Relaxed point defects in In2AsP (P-4m2)

Each is one defect in a periodic cell, named by the atoms that it adds and removes. Nearby atoms may have rearranged, and its site needn't be the most stable one. Unless it was free, the lattice is the bulk crystal's, which may come from another functional.

P in place of one In atom (As24In47P25, charge +2), relaxed in r2SCAN+rVV10:
96
Lattice="8.4625 0 -11.9609 4.2312 12.6937 -5.9804 8.4625 4.2312 11.9609" pbc="T T T"
In 10.579 8.43 -13.485
In 10.656 12.659 -13.534
In 14.744 12.667 -13.525
As 12.699 8.463 -11.967
As 12.695 12.693 -11.931
As 8.471 0.181 -11.806
As 8.466 4.046 -11.808
P 8.469 2.116 -10.413
In 12.737 6.366 -10.412
In 8.47 10.589 -10.422
In 12.698 10.56 -10.405
In 16.938 14.834 -10.398
In 8.474 6.342 -10.348
P 6.616 2.119 -9.127
P 10.322 2.111 -9.136
P 10.612 6.362 -8.974
P 10.578 10.575 -8.974
P 14.812 10.586 -8.974
P 14.824 14.806 -8.955
P 6.334 10.621 -8.949
In 10.513 4.255 -7.555
In 6.427 4.27 -7.546
In 6.353 8.494 -7.507
In 10.595 8.479 -7.51
In 14.831 8.469 -7.534
In 10.607 12.681 -7.522
In 14.808 12.688 -7.511
In 6.381 12.752 -7.506
As 4.273 0.012 -6.038
As 4.273 4.226 -6.035
As 12.664 4.196 -6.043
As 4.227 8.513 -5.972
As 8.472 8.454 -5.985
As 12.719 8.462 -5.988
As 8.478 12.661 -5.98
As 12.702 12.668 -5.956
As 16.926 12.678 -5.97
As 8.471 4.225 -5.95
In 4.264 2.118 -4.463
In 12.664 6.328 -4.484
In 8.476 2.112 -4.406
In 4.238 6.346 -4.44
In 8.467 6.36 -4.423
In 4.231 10.59 -4.365
In 8.487 10.553 -4.429
In 12.724 10.551 -4.405
In 16.933 10.563 -4.428
In 12.646 14.801 -4.44
In 16.89 14.783 -4.427
P 6.352 2.107 -2.981
P 2.107 6.296 -2.959
P 6.347 6.339 -2.994
P 10.586 6.338 -2.989
P 14.805 6.335 -3.033
P 6.368 10.559 -2.986
P 10.593 10.575 -2.982
P 14.773 14.797 -2.989
P 19.017 14.777 -2.987
P 14.851 10.539 -2.936
In 2.152 4.165 -1.521
In 6.37 4.228 -1.548
In 10.566 4.231 -1.54
In 14.788 4.294 -1.515
In 6.358 8.439 -1.53
In 14.786 8.394 -1.526
In 10.576 8.457 -1.55
In 10.561 12.697 -1.55
In 14.797 12.688 -1.533
As 4.25 4.25 0.004
As 8.465 4.232 0.014
As 12.688 4.208 0.014
As 8.475 8.468 0
As 12.692 8.492 0.008
As 8.426 12.748 -0.04
As 12.677 12.719 -0.002
As 16.915 12.65 0.011
In 4.186 2.108 1.469
In 8.519 6.357 1.545
In 12.751 6.354 1.482
In 8.44 10.609 1.509
In 12.679 10.617 1.546
In 12.695 14.835 1.544
P 6.268 2.112 2.978
P 6.391 6.352 2.984
P 10.667 6.355 2.986
P 10.558 10.61 2.972
P 14.799 10.608 2.992
P 10.608 14.852 3.03
In 6.345 4.234 4.414
In 10.59 4.229 4.42
In 10.593 8.487 4.413
In 10.571 12.711 4.444
As 8.468 4.232 5.954
As 8.486 8.469 5.966
In 8.469 6.349 7.486
P 10.587 6.344 8.935

As in place of one In atom (As25In47P24, charge +2), relaxed in r2SCAN+rVV10:
96
Lattice="8.4625 0 -11.9609 4.2312 12.6937 -5.9804 8.4625 4.2312 11.9609" pbc="T T T"
P 10.567 6.31 -14.929
In 10.578 8.435 -13.485
In 10.634 12.651 -13.511
In 14.759 12.657 -13.504
As 12.696 8.464 -11.964
As 8.465 0.088 -11.873
As 8.462 4.139 -11.874
As 12.693 12.693 -11.93
As 8.463 2.118 -10.432
In 12.728 6.365 -10.411
In 8.467 10.587 -10.42
In 12.696 10.562 -10.402
In 16.931 14.828 -10.4
In 8.468 6.365 -10.344
P 6.51 2.12 -9.058
P 10.417 2.112 -9.068
P 10.606 6.363 -8.969
P 10.575 10.576 -8.973
P 14.81 10.586 -8.971
P 14.82 14.807 -8.956
In 6.405 4.281 -7.524
In 10.527 4.265 -7.534
In 6.35 8.491 -7.506
In 10.59 8.481 -7.508
In 14.823 8.469 -7.531
In 6.389 12.737 -7.524
In 10.602 12.684 -7.522
In 14.805 12.69 -7.512
As 12.674 4.202 -6.027
As 8.467 8.457 -5.982
As 12.712 8.465 -5.985
As 8.475 12.667 -5.979
As 12.698 12.674 -5.96
As 16.921 12.681 -5.973
As 8.468 4.228 -5.949
In 4.258 2.118 -4.456
In 12.664 6.335 -4.477
In 8.472 2.114 -4.406
In 4.234 6.348 -4.437
In 8.465 6.361 -4.42
In 4.228 10.564 -4.364
In 8.481 10.558 -4.429
In 12.712 10.559 -4.413
In 16.927 10.567 -4.433
In 12.656 14.804 -4.44
In 16.892 14.786 -4.43
P 6.348 2.109 -2.981
P 6.344 6.341 -2.991
P 10.583 6.34 -2.987
P 14.802 6.338 -3.029
P 6.364 10.56 -2.983
P 10.587 10.577 -2.982
P 14.838 10.552 -2.951
P 14.778 14.799 -2.989
P 19.015 14.78 -2.985
In 2.161 4.181 -1.539
In 6.367 4.23 -1.546
In 10.564 4.232 -1.54
In 14.768 4.28 -1.536
In 6.355 8.44 -1.528
In 14.767 8.411 -1.545
In 10.57 8.46 -1.549
In 10.564 12.696 -1.548
In 14.792 12.69 -1.536
As 4.248 4.249 0.005
As 8.463 4.233 0.013
As 12.683 4.212 0.012
As 8.471 8.468 0.002
As 12.685 8.489 0.008
As 8.436 12.736 -0.027
As 12.678 12.714 -0.001
As 16.911 12.66 0.005
In 4.211 2.111 1.479
In 8.502 6.355 1.545
In 12.72 6.354 1.489
In 8.442 10.602 1.519
In 12.676 10.612 1.546
In 12.691 14.83 1.541
P 6.288 2.114 2.984
P 6.378 6.351 2.987
P 10.64 6.354 2.99
P 10.559 10.604 2.977
P 14.793 10.607 2.994
P 10.599 14.839 3.018
P 14.795 14.839 3.003
In 6.345 4.235 4.419
In 10.582 4.229 4.422
In 10.582 8.484 4.417
In 10.565 12.707 4.441
As 12.717 4.241 5.938
As 12.716 8.458 5.939
As 8.464 4.231 5.96
As 8.476 8.469 5.969
As 12.684 12.729 5.983
In 8.463 6.349 7.489
P 10.582 6.343 8.938
